Relaxed surfaces of GeCdGa6As8 (F-43m)

Miller indices refer to the conventional cell with roughly a = 11.5 Å. A slab's termination, or an adsorbate's site, needn't be the most stable one. Unless it was free, the lattice is the bulk crystal's, which may come from another functional.

A (110) slab (24 As, 3 Cd, 18 Ga and 3 Ge atoms), relaxed in r2SCAN:
48
Lattice="8.1096 0 0 0 11.4687 0 0 0 26.5913" pbc="T T F"
As 4.055 10.337 6.927
As 0 10.251 7.206
Ga 2.134 9.135 7.695
Ga 5.976 9.135 7.695
As 2.017 1.46 9.113
As 6.093 1.46 9.113
As 2.062 7.145 9.091
As 6.048 7.145 9.091
Ga 4.055 11.467 9.219
Ge 0 0.039 9.334
Cd 0 5.699 9.432
Ga 4.055 6.018 9.7
As 4.055 9.881 11.128
Ga 2.062 8.51 11.224
Ga 6.048 8.51 11.224
Ga 1.971 2.626 11.261
Ga 6.139 2.626 11.261
As 0 4.058 11.322
As 4.055 4.137 11.286
As 0 9.929 11.302
As 2.017 1.329 13.296
As 6.093 1.329 13.296
Ga 0 5.48 13.296
Ge 4.055 5.609 13.296
As 2 7.042 13.296
As 6.11 7.042 13.296
Cd 4.055 11.249 13.296
Ga 0 11.449 13.296
Ga 1.971 2.626 15.331
Ga 6.139 2.626 15.331
As 0 4.058 15.269
As 4.055 4.137 15.306
As 0 9.929 15.289
Ga 2.062 8.51 15.367
Ga 6.048 8.51 15.367
As 4.055 9.881 15.463
Ga 4.055 6.018 16.892
Cd 0 5.699 17.16
Ge 0 0.039 17.257
Ga 4.055 11.467 17.373
As 2.017 1.46 17.478
As 6.093 1.46 17.478
As 2.062 7.145 17.5
As 6.048 7.145 17.5
Ga 2.134 9.135 18.896
Ga 5.976 9.135 18.896
As 0 10.251 19.385
As 4.055 10.337 19.664

A (110) slab (24 As, 3 Cd, 18 Ga and 3 Ge atoms), relaxed in r2SCAN with the first 16 atoms held:
48
Lattice="8.1096 0 0 0 11.4687 0 0 0 24.5864" pbc="T T F"
Cd 4.055 0 11.245
Ga 0 0.098 11.245
As 1.989 1.461 11.245
As 6.121 1.461 11.245
Ga 0 5.636 11.245
Ge 4.055 5.734 11.245
As 2.004 7.185 11.245
As 6.106 7.185 11.245
Ga 1.958 2.867 13.203
Ga 6.152 2.867 13.203
As 0 4.274 13.234
As 0 10.019 13.249
As 4.055 4.284 13.296
Ga 2.097 8.602 13.342
Ga 6.013 8.602 13.342
As 4.055 10.008 13.311
As 2.138 7.437 6.827
As 5.971 7.437 6.827
As 1.999 1.517 7.173
As 6.111 1.517 7.173
Cd 0 6.13 7.347
Ga 4.055 6.24 7.561
Ge 0 0.314 7.808
Ga 4.055 0.267 7.805
Ga 2.074 8.47 9.02
Ga 6.036 8.47 9.02
As 0 4.336 9.187
As 4.055 4.317 9.193
As 4.055 9.861 9.226
Ga 1.946 2.907 9.301
Ga 6.163 2.907 9.301
As 0 9.906 9.308
As 2.046 1.406 15.22
As 6.064 1.406 15.22
Ge 0 0.001 15.253
Ga 4.055 5.798 15.344
As 2.03 7.155 15.327
As 6.079 7.155 15.327
Ga 4.055 11.358 15.354
Cd 0 5.519 15.591
Ga 2.109 9.043 16.798
Ga 6 9.043 16.798
Ga 1.968 3.171 16.92
Ga 6.142 3.171 16.92
As 4.055 4.367 17.375
As 0 10.249 17.359
As 4.055 10.28 17.581
As 0 4.133 17.887

A (311) slab (24 As, 3 Cd, 18 Ga and 3 Ge atoms), relaxed in r2SCAN with the first 16 atoms held:
48
Lattice="8.1096 0 0 -4.0548 13.4482 0 0 0 23.5869" pbc="T T F"
Ga 0 3.71 10.648
Cd 4.055 3.668 10.737
Ga -1.958 10.455 10.766
Ga 1.958 10.455 10.766
As 0 1.237 11.194
As 4.055 1.176 11.177
As -2.051 7.954 11.154
As 2.051 7.954 11.154
Ga 2.097 0.549 12.436
Ga 6.013 0.549 12.436
Ge 0 7.335 12.466
Ga 4.055 7.294 12.554
As 0 4.862 12.903
As 4.055 4.913 12.939
As -1.989 11.626 12.873
As 1.989 11.626 12.873
As -0.003 6.905 7.327
As 6.09 0.486 7.548
As 2.039 0.475 7.562
As 4.053 7.169 7.556
Cd 0.033 9.352 7.651
Ga 2.807 2.744 7.837
Ga 5.314 2.75 7.839
Ga 4.013 9.363 8.159
Ge 0.003 0.275 8.931
Ga 1.91 6.749 8.896
Ga -1.913 6.762 8.9
Ga 4.073 0.055 9.024
As 1.943 4.356 9.366
As 6.167 4.366 9.369
As 0.006 11.099 9.428
As 4.053 11.217 9.589
Ga 2.003 4.394 14.238
Ga -0.038 11.33 14.204
Ga 6.117 4.255 14.275
As 2.129 1.953 14.471
As -0.016 8.71 14.531
Cd 4.072 11.148 14.464
As 6.092 1.731 14.627
As 4.04 8.421 14.78
Ga 0.188 0.863 15.444
Ga -1.921 7.398 15.428
Ga 1.892 7.414 15.436
Ge 3.961 1.4 16.151
As -1.265 5.337 16.448
As -0.603 12.364 16.374
As 1.255 5.35 16.455
As -3.105 12.385 16.642

A (331) slab (32 As, 4 Cd, 24 Ga and 4 Ge atoms), relaxed in r2SCAN with the first 32 atoms held:
64
Lattice="8.1096 0 0 4.0548 17.6745 0 0 0 23.9592" pbc="T T F"
As 2.066 8.864 9.834
As 6.044 8.864 9.834
As 4.055 17.653 9.821
As 8.11 17.657 9.884
Ga 4.055 7.537 10.146
Cd 8.11 7.442 10.169
Ga 6.152 16.295 10.237
Ga 10.068 16.295 10.237
As 4.055 12.058 11.124
As 2.051 3.272 11.152
As 6.059 3.272 11.152
As 8.11 12.082 11.182
Ga 6.013 10.682 11.417
Ga 10.206 10.682 11.417
Ga 4.055 1.765 11.507
Ge 8.11 1.86 11.485
As 4.055 6.49 12.452
As 8.11 6.494 12.515
As 6.121 15.375 12.465
As 10.099 15.375 12.465
Cd 4.055 13.954 12.8
Ga 8.11 14.049 12.778
Ga 1.958 5.132 12.868
Ga 6.152 5.132 12.868
As 4.055 0.895 13.756
As 8.11 0.919 13.813
As 6.106 9.784 13.783
As 10.114 9.784 13.783
Ga 6.152 17.193 14.048
Ga 10.068 17.193 14.048
Ga 8.11 8.277 14.138
Ge 4.055 8.372 14.116
As 1.892 2.793 6.999
As 6.218 2.793 6.999
As 4.055 11.476 7.007
As 8.11 11.477 7.202
Cd 4.055 1.596 7.868
Ga 8.11 1.677 7.979
Ga 6.006 10.469 7.996
Ga 10.213 10.469 7.996
As 8.11 5.633 8.145
As 6.095 14.587 8.45
As 10.124 14.587 8.45
As 4.055 5.733 8.528
Ga 2.006 4.407 8.866
Ga 6.104 4.407 8.866
Ga 4.055 13.187 8.868
Ge 8.11 13.234 8.935
Ga 8.11 3.056 14.969
Ga 6.074 11.873 15.021
Ga 10.145 11.873 15.021
As 8.11 13.189 15.13
Cd 4.055 2.864 15.282
As 1.977 4.329 15.286
As 6.132 4.329 15.286
As 4.055 13.007 15.584
Ga 4.055 15.419 16.244
Ga 1.931 6.521 16.259
Ga 6.178 6.521 16.259
As 6.164 16.552 16.43
As 10.055 16.552 16.43
As 4.055 7.756 16.508
As 8.11 7.909 16.627
Ge 8.11 14.996 17.007

A (100) slab (16 As, 2 Cd, 12 Ga and 2 Ge atoms), relaxed in r2SCAN:
32
Lattice="8.1096 0 0 0 8.1096 0 0 0 25.8487" pbc="T T F"
As 1.866 3.773 8.222
As 6.244 4.336 8.222
Ga 6.136 2.086 8.389
Ga 1.974 6.023 8.389
As 2.021 0.22 8.736
As 6.089 7.889 8.736
Cd 4.055 4.055 9.776
Ga 0 4.055 9.864
Ge 0 0 10.196
Ga 4.055 0 10.299
As 0.006 2.106 11.517
As 4.058 2.086 11.522
As 4.052 6.024 11.522
As 8.104 6.004 11.517
Ga 2.076 1.989 12.927
Ga 6.044 1.979 12.922
Ga 2.066 6.131 12.922
Ga 6.033 6.12 12.927
As 1.969 0.003 14.326
As 6.16 4.049 14.332
As 1.949 4.061 14.332
As 6.141 8.106 14.326
Ga 4.055 0 15.549
Ge 4.055 4.055 15.652
Ga 0 4.055 15.985
Cd 0 0 16.073
As 4.275 2.034 17.113
As 3.834 6.076 17.113
Ga 1.968 2.081 17.46
Ga 6.141 6.029 17.46
As 7.828 2.189 17.627
As 0.281 5.92 17.627
